Relaxed crystal structures

PbNi4O8 (P-1), relaxed in HSE06:
{"group": "P-1", "cell": {"a": 5.584, "b": 5.595, "c": 6.688, "alpha": 112.03, "beta": 91.97, "gamma": 118.54}, "sites": [["Pb", "1a", 0, 0, 0], ["Ni", "1b", 0, 0, 0.5], ["Ni", "1f", 0.5, 0, 0.5], ["Ni", "1g", 0, 0.5, 0.5], ["Ni", "1h", 0.5, 0.5, 0.5], ["O", "2i", 0.2139, 0.9216, 0.6551], ["O", "2i", 0.2218, 0.4274, 0.6547], ["O", "2i", 0.2583, 0.5322, 0.3293], ["O", "2i", 0.3091, 0.0836, 0.3327]]}

PbTcO3 (Imma), relaxed in HSE06:
{"group": "Imma", "cell": {"a": 5.607, "b": 7.904, "c": 5.648}, "sites": [["Pb", "4e", 0, 0.25, 0.493], ["Tc", "4a", 0, 0, 0], ["O", "4e", 0, 0.25, 0.9512], ["O", "8g", 0.25, 0.0281, 0.25]]}

PbRu2O6 (P-31m), relaxed in HSE06:
{"group": "P-31m", "cell": {"a": 5.195, "c": 5.246}, "sites": [["Pb", "1a", 0, 0, 0], ["Ru", "2d", "1/3", "2/3", 0.5], ["O", "6k", 0.3799, 0, 0.3007]]}

PbFe2O4 (Ama2), relaxed in HSE06:
{"group": "Ama2", "cell": {"a": 8.83, "b": 9.43, "c": 5.293}, "sites": [["Pb", "4b", 0.25, 0.4724, 0.047], ["Fe", "8c", 0.0541, 0.1593, 1.0108], ["O", "4a", 0, 0, 0.1867], ["O", "8c", 0.0657, 0.3186, 0.2207], ["O", "4b", 0.25, 0.1308, 0.8818]]}

PbFe4O7 (C2/c), relaxed in HSE06:
{"group": "C2/c", "cell": {"a": 13.647, "b": 9.406, "c": 5.785, "beta": 104.9}, "sites": [["Pb", "4e", 0, 0.7996, 0.25], ["Fe", "8f", 0.1635, 0.0864, 0.3057], ["Fe", "8f", 0.1222, 0.4394, 0.2597], ["O", "4e", 0, 0.5267, 0.25], ["O", "8f", 0.1158, 0.0512, 0.5735], ["O", "8f", 0.1174, 0.255, 0.1571], ["O", "8f", 0.1927, 0.4424, 0.5858]]}

PbFe2O4 (P21), relaxed in HSE06:
{"group": "P2_1", "cell": {"a": 8.82, "b": 9.216, "c": 5.431, "beta": 94.76}, "sites": [["Pb", "2a", 0.4522, -0.0013, 0.2662], ["Pb", "2a", 0.0013, 1, 0.2173], ["Fe", "2a", 0.1904, 0.8507, 0.7102], ["Fe", "2a", 0.7993, 0.8524, 0.7251], ["Fe", "2a", 0.7084, 0.6909, 0.2221], ["Fe", "2a", 0.6807, 0.1798, 0.8057], ["O", "2a", 0.2608, 0.1822, 0.4367], ["O", "2a", 0.7297, 0.3364, 0.5979], ["O", "2a", 0.668, 1.0033, 0.6545], ["O", "2a", 0.2754, 1.0029, 0.9011], ["O", "2a", 0.1655, 0.3203, 0.9324], ["O", "2a", 0.1956, 0.6816, 0.8956], ["O", "2a", 0.4895, 0.2503, 0.8679], ["O", "2a", 0.9885, 0.908, 0.6184]]}

PbFe4O7 (P21/m), relaxed in HSE06:
{"group": "P2_1/m", "cell": {"a": 5.147, "b": 13.608, "c": 5.136, "beta": 119.62}, "sites": [["Pb", "2e", 0.4049, 0.25, 0.7034], ["Fe", "4f", 0.3317, -0.0084, 0.6666], ["Fe", "4f", 1.0036, 0.1162, 0.9967], ["O", "2e", 0.9355, 0.25, 0.9848], ["O", "4f", 0.3566, 0.0887, -0.0081], ["O", "4f", 0.0098, 0.0756, 0.3429], ["O", "4f", 0.6425, 0.0832, 0.653]]}

PbOs2O6 (P-31m), relaxed in HSE06:
{"group": "P-31m", "cell": {"a": 5.265, "c": 5.274}, "sites": [["Pb", "1a", 0, 0, 0], ["Os", "2d", "1/3", "2/3", 0.5], ["O", "6k", 0.3779, 0, 0.3028]]}

PbFe2O4 (I-4), relaxed in HSE06:
{"group": "I-4", "cell": {"a": 5.291, "c": 8.296}, "sites": [["Pb", "2b", 0, 0, 0.5], ["Fe", "2a", 0, 0, 0], ["Fe", "2c", 0, 0.5, 0.25], ["O", "8g", 0.1506, 0.2553, 0.1221]]}

PbFe2O4 (P1), relaxed in HSE06:
{"group": "P1", "cell": {"a": 5.406, "b": 5.508, "c": 5.423, "alpha": 58.31, "beta": 64.13, "gamma": 88.53}, "sites": [["Pb", "1a", 0.589, 0.574, 0.928], ["Fe", "1a", 0.0247, -0.0032, 0.0301], ["Fe", "1a", 0.7802, 0.2591, 0.5197], ["O", "1a", -0.0926, -0.0133, 0.4175], ["O", "1a", 0.8247, 0.6339, 0.1602], ["O", "1a", 0.4088, 1.0344, 0.8253], ["O", "1a", 0.9244, 0.3039, 0.7502]]}

PbFe2O4 (P1), relaxed in HSEsol:
{"group": "P1", "cell": {"a": 5.313, "b": 5.446, "c": 5.359, "alpha": 58.23, "beta": 64.54, "gamma": 88.85}, "sites": [["Pb", "1a", 0.589, 0.574, 0.928], ["Fe", "1a", 0.0323, 1.0001, 0.0297], ["Fe", "1a", 0.7909, 0.263, 0.5172], ["O", "1a", 0.9158, 0.9878, 0.4181], ["O", "1a", 0.8276, 0.6373, 0.1587], ["O", "1a", 0.4182, 0.0316, 0.8286], ["O", "1a", 0.9381, 0.3139, 0.7448]]}
